Relaxed point defects in Ge4SeS3 (P-1)

Each is one defect in a periodic cell, named by the atoms that it adds and removes. Nearby atoms may have rearranged, and its site needn't be the most stable one. Unless it was free, the lattice is the bulk crystal's, which may come from another functional.

F in place of one S atom (FGe32S23Se8, charge +1), relaxed in r2SCAN+rVV10:
64
Lattice="-11.5448 -0.063 -0.0002 -3.5137 2.8246 -10.6598 -3.4232 -11.3331 -0.0014" pbc="T T T"
Ge -6.752 -7.405 -9.457
Ge -12.648 -7.418 -9.399
Ge -16.04 -4.635 -9.369
Ge -10.32 -4.602 -9.366
Ge -13.772 -1.802 -9.437
Ge -8.005 -1.793 -9.447
Ge -11.423 1.037 -9.39
Ge -5.651 0.962 -9.396
S -9.176 -7.89 -9.154
S -14.992 -7.878 -9.079
S -12.69 -5.023 -9.054
S -6.88 -5.007 -9.082
S -10.387 -2.213 -9.094
S -4.603 -2.165 -9.072
S -13.81 0.616 -9.095
S -8.037 0.615 -9.084
Se -6.386 -7.84 -6.965
S -15.561 -5.077 -7
S -9.778 -5.046 -7.033
S -10.91 0.595 -7.023
S -5.146 0.638 -7.03
Se -12.143 -7.861 -6.949
Se -13.304 -2.191 -6.932
Se -7.516 -2.194 -6.949
Ge -15.438 -7.47 -6.682
Ge -9.688 -7.402 -6.681
Ge -13.196 -4.711 -6.672
Ge -7.386 -4.713 -6.718
Ge -10.8 -1.8 -6.708
Ge -5.024 -1.764 -6.694
Ge -8.545 0.936 -6.718
Ge -2.774 0.974 -6.744
Ge -15.689 -9.623 -3.973
Ge -9.991 -9.416 -3.965
Ge -13.511 -6.811 -3.992
Ge -7.82 -6.692 -3.958
Ge -5.321 -3.884 -3.993
Ge -11.088 -3.838 -3.995
Ge -8.772 -1.102 -3.99
Ge -3.018 -1.106 -3.964
Se -11.004 -6.381 -3.78
S -13.32 -9.224 -3.701
F -8.095 -8.721 -3.678
Se -5.283 -6.431 -3.726
S -8.7 -3.525 -3.694
S -2.934 -3.509 -3.685
Se -12.053 -0.797 -3.741
Se -6.263 -0.616 -3.727
S -10.401 -9.171 -1.617
S -4.55 -9.243 -1.558
S -13.898 -6.424 -1.619
S -8.161 -6.372 -1.609
S -11.57 -3.595 -1.616
S -5.82 -3.538 -1.631
S -9.21 -0.723 -1.615
S -3.427 -0.798 -1.544
Ge -12.786 -9.646 -1.323
Ge -10.545 -6.764 -1.27
Ge -8.204 -3.937 -1.326
Ge -2.423 -3.939 -1.321
Ge -4.714 -6.835 -1.234
Ge -11.581 -1.19 -1.249
Ge -5.823 -1.134 -1.236
Ge -6.727 -9.881 -0.636

F in place of one S atom (FGe32S23Se8, charge -1), loosely relaxed in r2SCAN+rVV10:
64
Lattice="-11.5448 -0.063 -0.0002 -3.5137 2.8246 -10.6598 -3.4232 -11.3331 -0.0014" pbc="T T T"
Ge -13.758 -1.828 -9.478
Ge -6.861 -7.391 -9.425
Ge -16.114 -4.659 -9.368
Ge -8.008 -1.785 -9.433
Ge -11.418 0.983 -9.391
Ge -5.695 1.09 -9.396
Ge -12.58 -7.48 -9.347
Ge -10.264 -4.677 -9.306
S -14.96 -7.935 -9.051
S -10.383 -2.252 -9.083
S -4.61 -2.181 -9.093
S -13.812 0.592 -9.084
S -8.063 0.64 -9.072
S -9.218 -7.846 -9.034
S -6.932 -5.006 -9.013
S -12.643 -5.096 -8.931
S -15.545 -5.096 -7.015
Se -7.531 -2.155 -6.95
S -10.913 0.567 -7.013
S -5.154 0.636 -7.038
Se -12.108 -7.894 -6.863
Se -6.363 -7.836 -6.944
S -9.747 -5.082 -6.937
Se -13.295 -2.216 -6.949
Ge -15.417 -7.498 -6.695
Ge -10.799 -1.828 -6.718
Ge -5.034 -1.758 -6.724
Ge -8.545 0.913 -6.682
Ge -2.79 0.977 -6.725
Ge -9.588 -7.477 -6.608
Ge -13.187 -4.728 -6.606
Ge -7.399 -4.698 -6.569
Ge -15.697 -9.512 -3.986
Ge -11.066 -3.867 -3.984
Ge -5.183 -3.789 -4.032
Ge -8.858 -0.972 -3.978
Ge -3.055 -1.031 -3.954
Ge -9.914 -9.37 -3.874
Ge -13.344 -6.776 -3.907
Ge -7.632 -6.337 -3.868
Se -5.083 -6.31 -3.849
S -8.731 -3.371 -3.819
Se -6.349 -0.612 -3.756
S -2.844 -3.425 -3.676
Se -12.117 -0.704 -3.721
S -13.325 -9.178 -3.645
Se -10.823 -6.378 -3.562
S -7.619 -8.848 -3.498
Ge -8.022 -4.535 -1.788
S -5.781 -3.541 -1.718
S -4.663 -9.119 -1.631
S -13.88 -6.369 -1.554
S -11.561 -3.529 -1.596
S -9.292 -0.729 -1.594
S -3.52 -0.627 -1.602
S -10.541 -9.29 -1.512
Ge -4.744 -6.701 -1.356
Ge -12.896 -9.678 -1.27
Ge -2.395 -3.874 -1.3
Ge -5.898 -1.152 -1.291
Ge -7.058 -9.514 -1.245
Ge -11.653 -1.149 -1.229
F -8.676 -7.005 -1.05
Ge -10.536 -6.942 -0.985

F in place of one S atom (FGe32S23Se8, atomic moments summing to 0.5 μB), loosely relaxed in r2SCAN+rVV10:
64
Lattice="-11.5448 -0.063 -0.0002 -3.5137 2.8246 -10.6598 -3.4232 -11.3331 -0.0014" pbc="T T T"
Ge -13.769 -1.8 -9.451
Ge -8.026 -1.759 -9.457
Ge -12.59 -7.459 -9.389
Ge -6.839 -7.408 -9.411
Ge -16.083 -4.651 -9.352
Ge -10.311 -4.62 -9.372
Ge -11.444 1.015 -9.386
Ge -5.679 1.085 -9.374
S -14.958 -7.911 -9.055
S -10.408 -2.207 -9.116
S -4.6 -2.173 -9.089
S -13.829 0.613 -9.058
S -8.06 0.646 -9.077
S -9.206 -7.847 -9.03
S -12.678 -5.068 -8.992
S -6.913 -5.006 -9.023
S -15.544 -5.095 -7.002
S -9.789 -5.046 -7.008
Se -7.522 -2.167 -6.969
S -10.922 0.587 -7.029
S -5.157 0.636 -7.015
Se -12.111 -7.866 -6.887
Se -6.349 -7.828 -6.926
Se -13.301 -2.201 -6.947
Ge -15.405 -7.497 -6.685
Ge -7.441 -4.68 -6.654
Ge -10.803 -1.806 -6.73
Ge -5.021 -1.759 -6.713
Ge -8.555 0.937 -6.699
Ge -2.793 0.988 -6.69
Ge -9.63 -7.436 -6.648
Ge -13.187 -4.717 -6.637
Ge -15.682 -9.534 -3.951
Ge -11.087 -3.887 -3.976
Ge -5.216 -3.795 -4.022
Ge -8.87 -0.968 -3.976
Ge -3.068 -1.035 -3.959
Ge -9.92 -9.388 -3.902
Ge -13.341 -6.8 -3.909
Ge -7.585 -6.501 -3.814
Se -5.096 -6.336 -3.769
S -8.745 -3.366 -3.817
Se -6.356 -0.615 -3.766
S -2.892 -3.435 -3.65
Se -12.122 -0.725 -3.716
S -13.313 -9.195 -3.621
S -7.584 -8.92 -3.552
Se -10.839 -6.395 -3.567
Ge -8.042 -4.408 -1.77
S -5.811 -3.506 -1.684
S -4.645 -9.154 -1.581
S -11.564 -3.549 -1.593
S -9.28 -0.743 -1.582
S -3.533 -0.629 -1.604
S -10.496 -9.312 -1.527
S -13.864 -6.376 -1.546
Ge -4.691 -6.754 -1.251
Ge -2.402 -3.891 -1.276
Ge -5.921 -1.103 -1.291
Ge -12.855 -9.684 -1.245
Ge -7.037 -9.552 -1.233
Ge -11.646 -1.168 -1.223
F -8.61 -7.042 -1.148
Ge -10.455 -6.969 -0.98

F in place of one S atom (FGe32S23Se8, charge +1), relaxed in HSE06:
64
Lattice="-11.5448 -0.063 -0.0002 -3.5137 2.8246 -10.6598 -3.4232 -11.3331 -0.0014" pbc="T T T"
Ge -6.89 -7.356 -9.518
Ge -12.621 -7.42 -9.426
Ge -16.052 -4.62 -9.368
Ge -13.809 -1.758 -9.379
Ge -8.033 -1.768 -9.421
Ge -5.674 1.039 -9.369
Ge -10.287 -4.609 -9.334
Ge -11.454 1.041 -9.328
S -9.22 -7.848 -9.111
S -12.661 -5.017 -9.063
S -6.907 -4.977 -9.094
S -10.405 -2.213 -9.059
S -8.06 0.632 -9.061
S -14.979 -7.882 -9.028
S -4.634 -2.16 -9.036
S -13.842 0.646 -9.007
S -15.54 -5.069 -7.025
S -9.764 -5.059 -7.011
S -10.92 0.601 -6.996
S -5.172 0.627 -7.003
Se -12.102 -7.857 -6.94
Se -6.314 -7.852 -6.928
Se -13.321 -2.187 -6.908
Se -7.555 -2.177 -6.921
Ge -9.626 -7.451 -6.763
Ge -15.344 -7.446 -6.669
Ge -13.178 -4.704 -6.7
Ge -7.41 -4.677 -6.737
Ge -10.816 -1.794 -6.685
Ge -5.054 -1.767 -6.667
Ge -8.55 0.943 -6.697
Ge -2.806 0.926 -6.652
Ge -7.389 -7.025 -4.627
Ge -13.4 -6.832 -3.968
Ge -11.1 -3.87 -3.965
Ge -15.646 -9.587 -3.934
Ge -9.884 -9.523 -3.949
Ge -5.342 -3.885 -3.929
Ge -8.839 -1.13 -3.949
Ge -3.088 -1.112 -3.94
S -7.505 -9.222 -3.664
Se -10.887 -6.391 -3.731
Se -5.103 -6.408 -3.713
Se -12.117 -0.774 -3.723
Se -6.351 -0.717 -3.686
S -13.279 -9.223 -3.645
S -8.745 -3.527 -3.629
S -2.979 -3.503 -3.613
S -10.395 -9.152 -1.59
S -4.582 -9.249 -1.552
S -13.815 -6.423 -1.584
S -11.602 -3.574 -1.597
S -5.896 -3.588 -1.584
S -9.264 -0.726 -1.584
S -3.494 -0.711 -1.572
F -8.588 -5.899 -1.549
Ge -12.773 -9.639 -1.3
Ge -6.982 -9.648 -1.274
Ge -10.55 -6.724 -1.258
Ge -8.324 -3.924 -1.276
Ge -2.434 -3.944 -1.278
Ge -11.637 -1.165 -1.252
Ge -4.638 -6.845 -1.197
Ge -5.878 -1.173 -1.209

F in place of one S atom (FGe32S23Se8, atomic moments summing to 0.5 μB), relaxed in HSE06:
64
Lattice="-11.5448 -0.063 -0.0002 -3.5137 2.8246 -10.6598 -3.4232 -11.3331 -0.0014" pbc="T T T"
Ge -12.606 -7.46 -9.378
Ge -6.851 -7.41 -9.4
Ge -13.773 -1.796 -9.434
Ge -8.017 -1.757 -9.442
Ge -11.441 1.021 -9.379
Ge -5.68 1.081 -9.373
Ge -16.095 -4.652 -9.342
Ge -10.308 -4.622 -9.346
S -10.392 -2.211 -9.084
S -4.601 -2.175 -9.077
S -13.826 0.615 -9.057
S -8.06 0.647 -9.062
S -14.973 -7.909 -9.042
S -9.214 -7.853 -9.019
S -12.681 -5.065 -8.98
S -6.924 -5.009 -9.016
S -15.548 -5.089 -7
S -9.789 -5.041 -6.998
Se -7.539 -2.155 -6.959
S -10.926 0.587 -7.029
S -5.158 0.636 -7.026
Se -12.113 -7.858 -6.896
Se -6.348 -7.816 -6.924
Se -13.313 -2.196 -6.934
Ge -15.403 -7.487 -6.682
Ge -7.442 -4.668 -6.665
Ge -10.813 -1.802 -6.719
Ge -5.037 -1.753 -6.717
Ge -8.564 0.943 -6.704
Ge -2.796 0.996 -6.708
Ge -9.627 -7.425 -6.646
Ge -13.192 -4.713 -6.639
Ge -11.085 -3.893 -3.967
Ge -5.204 -3.804 -4.023
Ge -3.061 -1.053 -3.96
Ge -8.871 -0.973 -3.981
Ge -15.668 -9.531 -3.948
Ge -9.921 -9.401 -3.901
Ge -13.335 -6.804 -3.913
Ge -7.6 -6.502 -3.834
Se -5.094 -6.342 -3.771
S -8.739 -3.375 -3.838
Se -6.354 -0.636 -3.77
Se -12.121 -0.725 -3.718
S -13.304 -9.195 -3.613
Se -10.833 -6.397 -3.577
S -2.879 -3.445 -3.647
S -7.591 -8.912 -3.529
Ge -8.028 -4.399 -1.796
S -5.8 -3.507 -1.7
S -4.64 -9.147 -1.592
S -13.847 -6.383 -1.559
S -11.566 -3.544 -1.602
S -9.288 -0.742 -1.601
S -3.531 -0.64 -1.616
S -10.501 -9.316 -1.537
Ge -12.858 -9.693 -1.25
Ge -4.664 -6.748 -1.259
Ge -2.396 -3.905 -1.281
Ge -5.915 -1.099 -1.297
Ge -7.031 -9.565 -1.229
F -8.614 -7.027 -1.161
Ge -11.65 -1.164 -1.232
Ge -10.459 -6.97 -0.991

F in place of one S atom (FGe32S23Se8, charge -1), relaxed in HSE06:
64
Lattice="-11.5448 -0.063 -0.0002 -3.5137 2.8246 -10.6598 -3.4232 -11.3331 -0.0014" pbc="T T T"
Ge -13.772 -1.814 -9.46
Ge -6.866 -7.388 -9.414
Ge -16.122 -4.656 -9.358
Ge -8.013 -1.774 -9.42
Ge -11.429 1.003 -9.382
Ge -5.696 1.098 -9.389
Ge -12.585 -7.479 -9.343
Ge -10.27 -4.667 -9.298
S -10.381 -2.248 -9.059
S -4.616 -2.181 -9.082
S -13.818 0.6 -9.073
S -8.064 0.646 -9.063
S -14.961 -7.922 -9.04
S -9.22 -7.842 -9.02
S -6.937 -5.004 -9.006
S -12.647 -5.091 -8.928
S -15.542 -5.098 -7.021
S -10.914 0.567 -7.022
S -5.151 0.638 -7.049
Se -12.103 -7.88 -6.868
Se -6.366 -7.829 -6.947
S -9.743 -5.079 -6.944
Se -13.3 -2.211 -6.948
Se -7.535 -2.149 -6.948
Ge -15.417 -7.493 -6.69
Ge -10.802 -1.819 -6.704
Ge -5.037 -1.751 -6.721
Ge -8.55 0.922 -6.69
Ge -2.791 0.985 -6.726
Ge -9.585 -7.467 -6.606
Ge -13.191 -4.725 -6.612
Ge -7.398 -4.689 -6.592
Ge -15.691 -9.509 -3.975
Ge -11.065 -3.875 -3.973
Ge -5.178 -3.789 -4.028
Ge -8.861 -0.991 -3.982
Ge -3.055 -1.043 -3.956
Ge -9.913 -9.376 -3.874
Ge -13.342 -6.78 -3.909
Ge -7.627 -6.334 -3.874
Se -5.077 -6.311 -3.856
S -8.734 -3.384 -3.822
Se -6.351 -0.619 -3.755
S -2.84 -3.429 -3.668
Se -12.118 -0.704 -3.721
S -13.326 -9.177 -3.633
Se -10.823 -6.384 -3.563
S -7.623 -8.851 -3.488
Ge -7.998 -4.552 -1.81
S -5.763 -3.556 -1.723
S -4.661 -9.113 -1.635
S -13.871 -6.369 -1.564
S -11.567 -3.533 -1.603
S -9.296 -0.727 -1.608
S -3.515 -0.636 -1.615
S -10.544 -9.303 -1.521
Ge -4.727 -6.697 -1.371
Ge -12.895 -9.681 -1.274
Ge -7.053 -9.531 -1.254
Ge -2.398 -3.883 -1.302
Ge -5.887 -1.164 -1.304
Ge -11.651 -1.154 -1.24
F -8.689 -7.026 -1.057
Ge -10.535 -6.958 -0.992

Al in place of one Ge atom (AlGe31S24Se8, charge -1), loosely relaxed in r2SCAN+rVV10:
64
Lattice="-11.5448 -0.063 -0.0002 -3.5137 2.8246 -10.6598 -3.4232 -11.3331 -0.0014" pbc="T T T"
Ge -12.515 -7.224 -9.911
Ge -10.384 -4.645 -9.728
Ge -13.793 -1.796 -9.397
Ge -8.051 -1.719 -9.435
Ge -11.501 1.118 -9.373
Ge -6.723 -7.5 -9.34
Ge -16.01 -4.705 -9.324
Ge -5.658 1.009 -9.334
S -12.684 -4.954 -9.207
S -15.145 -7.859 -9.116
S -9.126 -7.94 -9.06
S -6.826 -5.07 -9.05
S -10.398 -2.055 -9.132
S -8.056 0.666 -9.056
S -4.606 -2.222 -9.049
S -13.881 0.602 -9.047
Se -12.127 -7.78 -7.158
S -9.773 -5.086 -7.202
S -15.467 -5.117 -6.986
S -5.171 0.577 -6.966
S -10.974 0.692 -7.005
Se -13.277 -2.219 -6.935
Se -7.551 -2.203 -6.943
Se -6.363 -7.873 -6.835
Ge -15.356 -7.553 -6.769
Ge -13.089 -4.772 -6.764
Ge -10.777 -1.731 -6.792
Ge -9.678 -7.428 -6.728
Ge -7.467 -4.732 -6.724
Ge -5.057 -1.819 -6.688
Ge -2.804 0.935 -6.668
Ge -8.607 1.091 -6.712
Ge -13.416 -6.832 -3.99
Ge -11.075 -3.893 -3.97
Ge -5.334 -3.843 -3.961
Ge -8.856 -1.131 -3.977
Ge -15.696 -9.55 -3.927
Ge -9.886 -9.515 -3.911
Ge -7.674 -6.799 -3.911
Ge -3.106 -1.064 -3.911
Se -10.925 -6.414 -3.699
Se -5.18 -6.362 -3.704
Se -12.145 -0.744 -3.714
Se -6.357 -0.706 -3.704
S -13.316 -9.207 -3.622
S -8.726 -3.52 -3.62
S -2.972 -3.472 -3.649
S -7.565 -9.156 -3.442
S -13.854 -6.397 -1.612
S -11.613 -3.573 -1.609
S -5.819 -3.534 -1.579
S -9.297 -0.724 -1.591
S -10.439 -9.222 -1.521
S -4.649 -9.173 -1.545
S -8.095 -6.337 -1.512
S -3.516 -0.681 -1.534
Ge -2.449 -3.928 -1.289
Ge -12.836 -9.664 -1.223
Al -6.935 -9.666 -1.154
Ge -10.485 -6.79 -1.171
Ge -4.662 -6.771 -1.224
Ge -8.199 -3.927 -1.206
Ge -11.666 -1.17 -1.225
Ge -5.879 -1.141 -1.207

Al in place of one Ge atom (AlGe31S24Se8, charge +1), relaxed in r2SCAN+rVV10:
64
Lattice="-11.5448 -0.063 -0.0002 -3.5137 2.8246 -10.6598 -3.4232 -11.3331 -0.0014" pbc="T T T"
Ge -6.86 -7.505 -9.558
Ge -15.932 -4.605 -9.453
Ge -12.67 -7.393 -9.416
S -6.821 -5.039 -9.421
Ge -10.316 -4.643 -9.372
Ge -13.805 -1.637 -9.447
Ge -7.932 -1.897 -9.314
Ge -5.657 0.933 -9.329
Ge -11.511 1.126 -9.339
S -9.229 -7.976 -9.116
S -4.597 -2.14 -9.084
S -15.041 -7.797 -9.033
S -12.674 -4.989 -8.988
S -10.313 -2.259 -9.008
S -8.019 0.489 -8.966
S -13.904 0.778 -8.952
Al -7.454 -4.949 -7.286
S -9.667 -5.228 -6.994
S -15.575 -4.949 -7.017
S -10.949 0.621 -6.994
Se -12.15 -7.905 -6.948
Se -6.502 -7.365 -6.942
Se -13.295 -2.089 -6.946
S -5.181 0.546 -6.932
Se -7.376 -2.576 -6.796
Ge -9.647 -7.626 -6.74
Ge -15.497 -7.321 -6.658
Ge -4.918 -1.912 -6.672
Ge -10.794 -1.756 -6.655
Ge -13.203 -4.6 -6.618
Ge -8.596 0.926 -6.632
Ge -2.92 1.1 -6.575
Ge -15.682 -9.548 -3.981
Ge -9.933 -9.533 -3.954
Ge -13.442 -6.798 -3.986
Ge -3.063 -1.077 -3.971
Ge -7.713 -6.759 -3.901
Ge -11.056 -3.873 -3.945
Ge -5.324 -3.827 -3.922
Ge -8.845 -1.15 -3.94
S -13.312 -9.2 -3.675
S -7.564 -9.158 -3.654
Se -10.944 -6.393 -3.734
Se -5.196 -6.362 -3.726
S -2.943 -3.473 -3.675
Se -12.111 -0.744 -3.747
Se -6.36 -0.72 -3.7
S -8.698 -3.541 -3.614
S -10.433 -9.204 -1.579
S -4.649 -9.209 -1.614
S -13.859 -6.384 -1.627
S -11.582 -3.566 -1.576
S -5.802 -3.546 -1.56
S -9.276 -0.713 -1.575
S -3.494 -0.699 -1.612
S -8.102 -6.369 -1.538
Ge -12.813 -9.633 -1.324
Ge -7.029 -9.623 -1.297
Ge -10.488 -6.799 -1.251
Ge -8.19 -3.943 -1.261
Ge -2.434 -3.914 -1.309
Ge -11.653 -1.154 -1.266
Ge -4.688 -6.783 -1.25
Ge -5.863 -1.14 -1.225

Al in place of one Ge atom (AlGe31S24Se8, atomic moments summing to 0.5 μB), relaxed in r2SCAN+rVV10:
64
Lattice="-11.5448 -0.063 -0.0002 -3.5137 2.8246 -10.6598 -3.4232 -11.3331 -0.0014" pbc="T T T"
Ge -10.46 -4.479 -9.668
Ge -12.629 -7.424 -9.456
Ge -6.905 -7.396 -9.511
Ge -13.788 -1.786 -9.422
Ge -7.998 -1.782 -9.379
Ge -16.029 -4.671 -9.35
Ge -11.438 1.014 -9.34
Ge -5.656 1.036 -9.342
S -14.983 -7.892 -9.053
S -9.229 -7.872 -9.072
S -12.756 -5.02 -9.073
S -10.392 -2.128 -9.065
S -6.895 -5.033 -9.021
S -4.609 -2.197 -9.045
S -13.823 0.611 -9.017
S -8.032 0.615 -9.013
S -9.856 -5.07 -7.074
Se -6.309 -7.866 -6.959
S -15.535 -5.086 -6.979
S -10.928 0.603 -6.966
S -5.149 0.592 -6.977
Se -12.134 -7.86 -6.936
Al -7.64 -4.665 -6.864
Se -13.294 -2.206 -6.926
Se -7.506 -2.247 -6.852
Ge -15.344 -7.476 -6.679
Ge -9.679 -7.406 -6.728
Ge -13.158 -4.72 -6.668
Ge -10.802 -1.807 -6.667
Ge -5.001 -1.811 -6.667
Ge -2.788 0.925 -6.632
Ge -8.564 0.956 -6.644
Ge -7.425 -6.762 -4.77
Ge -15.665 -9.545 -3.952
Ge -9.882 -9.522 -3.988
Ge -13.386 -6.789 -3.953
Ge -5.332 -3.812 -3.973
Ge -3.093 -1.042 -3.952
Ge -11.046 -3.916 -3.938
Ge -8.83 -1.187 -3.945
S -7.519 -9.18 -3.788
Se -5.111 -6.332 -3.838
Se -10.882 -6.416 -3.66
S -2.961 -3.44 -3.665
Se -12.13 -0.727 -3.717
Se -6.346 -0.73 -3.71
S -13.297 -9.19 -3.644
S -8.699 -3.573 -3.586
S -10.376 -9.246 -1.592
S -4.676 -9.146 -1.595
S -13.929 -6.36 -1.6
S -11.615 -3.561 -1.58
S -5.795 -3.561 -1.586
S -9.269 -0.724 -1.584
S -3.508 -0.638 -1.592
S -8.064 -6.387 -1.487
Ge -7.085 -9.523 -1.427
Ge -12.762 -9.648 -1.301
Ge -4.776 -6.732 -1.325
Ge -2.469 -3.887 -1.313
Ge -10.388 -6.826 -1.154
Ge -8.178 -4.021 -1.197
Ge -11.644 -1.16 -1.24
Ge -5.864 -1.144 -1.229

Al in place of one Ge atom (AlGe31S24Se8, charge +1), relaxed in HSE06:
64
Lattice="-11.5448 -0.063 -0.0002 -3.5137 2.8246 -10.6598 -3.4232 -11.3331 -0.0014" pbc="T T T"
Ge -6.917 -7.306 -9.581
Ge -5.793 1.118 -9.553
S -9.388 -7.7 -9.533
Ge -12.654 -7.405 -9.384
Ge -16.088 -4.595 -9.366
Ge -13.793 -1.767 -9.402
Ge -8.06 -1.736 -9.435
Ge -10.329 -4.594 -9.316
Ge -11.448 1.058 -9.348
S -15.022 -7.869 -9.073
S -6.933 -4.923 -9.096
S -10.416 -2.183 -9.051
S -4.623 -2.12 -9.094
S -13.832 0.632 -9.101
S -8.13 0.678 -9.104
S -12.716 -4.997 -9.043
S -5.235 0.764 -7.162
Se -6.53 -7.763 -7.07
S -15.603 -5.044 -7.023
S -9.806 -4.959 -6.96
Se -7.545 -2.124 -6.955
S -10.931 0.61 -6.997
Se -12.215 -7.82 -6.898
Se -13.322 -2.178 -6.919
Ge -5.075 -1.618 -6.76
Ge -2.896 1.077 -6.793
Ge -15.555 -7.437 -6.733
Ge -13.233 -4.701 -6.683
Ge -7.42 -4.655 -6.711
Ge -10.81 -1.786 -6.683
Ge -8.564 0.986 -6.715
Ge -9.876 -7.216 -6.069
Ge -15.551 -9.622 -4.085
Ge -3.026 -1.2 -4.091
Ge -13.466 -6.865 -4.033
Ge -5.332 -3.883 -3.995
Ge -11.089 -3.81 -4.027
Ge -8.834 -1.087 -3.994
Se -10.967 -6.366 -3.752
Se -12.077 -0.8 -3.768
Ge -9.706 -9.536 -3.717
S -13.198 -9.249 -3.705
Ge -7.631 -6.968 -3.705
Se -5.192 -6.409 -3.707
S -2.939 -3.589 -3.728
S -8.728 -3.492 -3.682
Se -6.319 -0.703 -3.702
S -7.43 -9.25 -2.955
S -4.331 -9.202 -1.655
S -11.579 -3.593 -1.654
S -13.815 -6.437 -1.65
S -5.856 -3.557 -1.626
S -3.435 -0.993 -1.641
S -9.262 -0.713 -1.617
S -10.438 -9.207 -1.486
S -8.133 -6.289 -1.484
Ge -2.413 -3.964 -1.355
Ge -12.828 -9.631 -1.306
Ge -8.254 -3.869 -1.314
Ge -11.604 -1.199 -1.273
Ge -10.471 -6.814 -1.161
Ge -4.61 -6.802 -1.227
Ge -5.856 -1.183 -1.222
Al -6.281 -10.213 -1.145

Al in place of one Ge atom (AlGe31S24Se8, atomic moments summing to 0.4 μB), relaxed in HSE06:
64
Lattice="-11.5448 -0.063 -0.0002 -3.5137 2.8246 -10.6598 -3.4232 -11.3331 -0.0014" pbc="T T T"
Ge -12.573 -7.395 -9.511
Ge -6.816 -7.415 -9.401
Ge -16.043 -4.645 -9.351
Ge -10.305 -4.633 -9.449
Ge -13.794 -1.789 -9.409
Ge -8.028 -1.745 -9.425
Ge -11.458 1.05 -9.381
Ge -5.681 1.065 -9.352
S -14.973 -7.875 -9.107
S -9.189 -7.861 -9.061
S -12.669 -5.015 -9.085
S -10.395 -2.196 -9.099
S -13.843 0.618 -9.062
S -6.872 -5.009 -9.041
S -4.614 -2.174 -9.047
S -8.067 0.656 -9.05
S -9.768 -5.059 -7.073
Se -12.121 -7.83 -6.995
S -15.512 -5.1 -7.013
S -10.943 0.609 -7.03
S -5.162 0.63 -7.004
Se -6.339 -7.821 -6.923
Se -13.303 -2.195 -6.931
Se -7.546 -2.161 -6.935
Ge -15.369 -7.498 -6.737
Ge -9.634 -7.435 -6.705
Ge -13.152 -4.724 -6.71
Ge -7.424 -4.683 -6.701
Ge -10.802 -1.79 -6.733
Ge -5.049 -1.761 -6.685
Ge -8.585 0.988 -6.702
Ge -2.793 0.988 -6.706
Ge -13.444 -6.819 -3.963
Ge -11.08 -3.894 -3.955
Ge -5.326 -3.829 -3.951
Ge -8.861 -1.141 -3.969
Ge -15.689 -9.553 -3.934
Ge -9.933 -9.53 -3.94
Ge -7.689 -6.755 -3.95
Ge -3.093 -1.073 -3.94
Se -10.952 -6.414 -3.705
Se -5.189 -6.355 -3.726
Se -12.14 -0.739 -3.706
Se -6.364 -0.722 -3.72
S -13.329 -9.202 -3.615
S -7.581 -9.142 -3.572
S -8.725 -3.526 -3.624
S -2.966 -3.462 -3.631
S -10.415 -9.232 -1.581
S -4.671 -9.142 -1.56
S -13.895 -6.384 -1.607
S -8.095 -6.369 -1.58
S -11.606 -3.57 -1.604
S -5.826 -3.515 -1.589
S -9.284 -0.73 -1.599
S -3.545 -0.664 -1.556
Al -6.922 -9.685 -1.397
Ge -12.794 -9.659 -1.259
Ge -8.203 -3.96 -1.258
Ge -2.443 -3.919 -1.285
Ge -10.462 -6.824 -1.216
Ge -4.72 -6.731 -1.244
Ge -11.649 -1.171 -1.223
Ge -5.914 -1.116 -1.23

Al in place of one Ge atom (AlGe31S24Se8, charge -1), loosely relaxed in HSE06:
64
Lattice="-11.5448 -0.063 -0.0002 -3.5137 2.8246 -10.6598 -3.4232 -11.3331 -0.0014" pbc="T T T"
Ge -12.506 -7.212 -9.927
Ge -10.387 -4.624 -9.698
Ge -13.796 -1.789 -9.387
Ge -8.055 -1.713 -9.42
Ge -11.515 1.126 -9.364
Ge -6.733 -7.502 -9.333
Ge -16.014 -4.697 -9.328
Ge -5.661 1.019 -9.334
S -12.686 -4.947 -9.22
S -15.169 -7.866 -9.108
S -9.129 -7.933 -9.052
S -10.397 -2.058 -9.128
S -8.053 0.67 -9.054
S -6.824 -5.074 -9.042
S -4.604 -2.218 -9.039
S -13.894 0.597 -9.042
Se -12.134 -7.772 -7.168
S -9.774 -5.088 -7.214
S -15.462 -5.124 -7.007
S -5.173 0.573 -6.98
S -10.971 0.69 -7.015
Se -13.273 -2.218 -6.939
Se -7.55 -2.197 -6.939
Se -6.378 -7.865 -6.834
Ge -15.374 -7.555 -6.776
Ge -13.094 -4.77 -6.782
Ge -10.774 -1.722 -6.79
Ge -9.69 -7.428 -6.729
Ge -7.471 -4.73 -6.731
Ge -5.056 -1.815 -6.683
Ge -2.812 0.945 -6.678
Ge -8.61 1.098 -6.726
Ge -13.415 -6.836 -3.988
Ge -11.069 -3.895 -3.961
Ge -5.326 -3.852 -3.952
Ge -8.852 -1.133 -3.975
Ge -15.693 -9.55 -3.916
Ge -9.879 -9.52 -3.899
Ge -7.672 -6.806 -3.912
Ge -3.104 -1.072 -3.91
Se -10.92 -6.421 -3.698
Se -5.174 -6.375 -3.706
Se -12.143 -0.745 -3.703
Se -6.351 -0.714 -3.702
S -13.316 -9.205 -3.603
S -8.725 -3.519 -3.609
S -2.97 -3.472 -3.634
S -7.565 -9.155 -3.438
S -13.856 -6.398 -1.621
S -11.605 -3.574 -1.612
S -5.816 -3.539 -1.585
S -9.292 -0.726 -1.598
S -10.431 -9.219 -1.519
S -4.649 -9.179 -1.542
S -8.091 -6.345 -1.523
S -3.509 -0.686 -1.539
Ge -2.441 -3.933 -1.288
Ge -12.831 -9.667 -1.22
Al -6.941 -9.666 -1.155
Ge -10.478 -6.785 -1.179
Ge -4.662 -6.777 -1.234
Ge -8.195 -3.935 -1.218
Ge -11.658 -1.175 -1.227
Ge -5.869 -1.148 -1.219
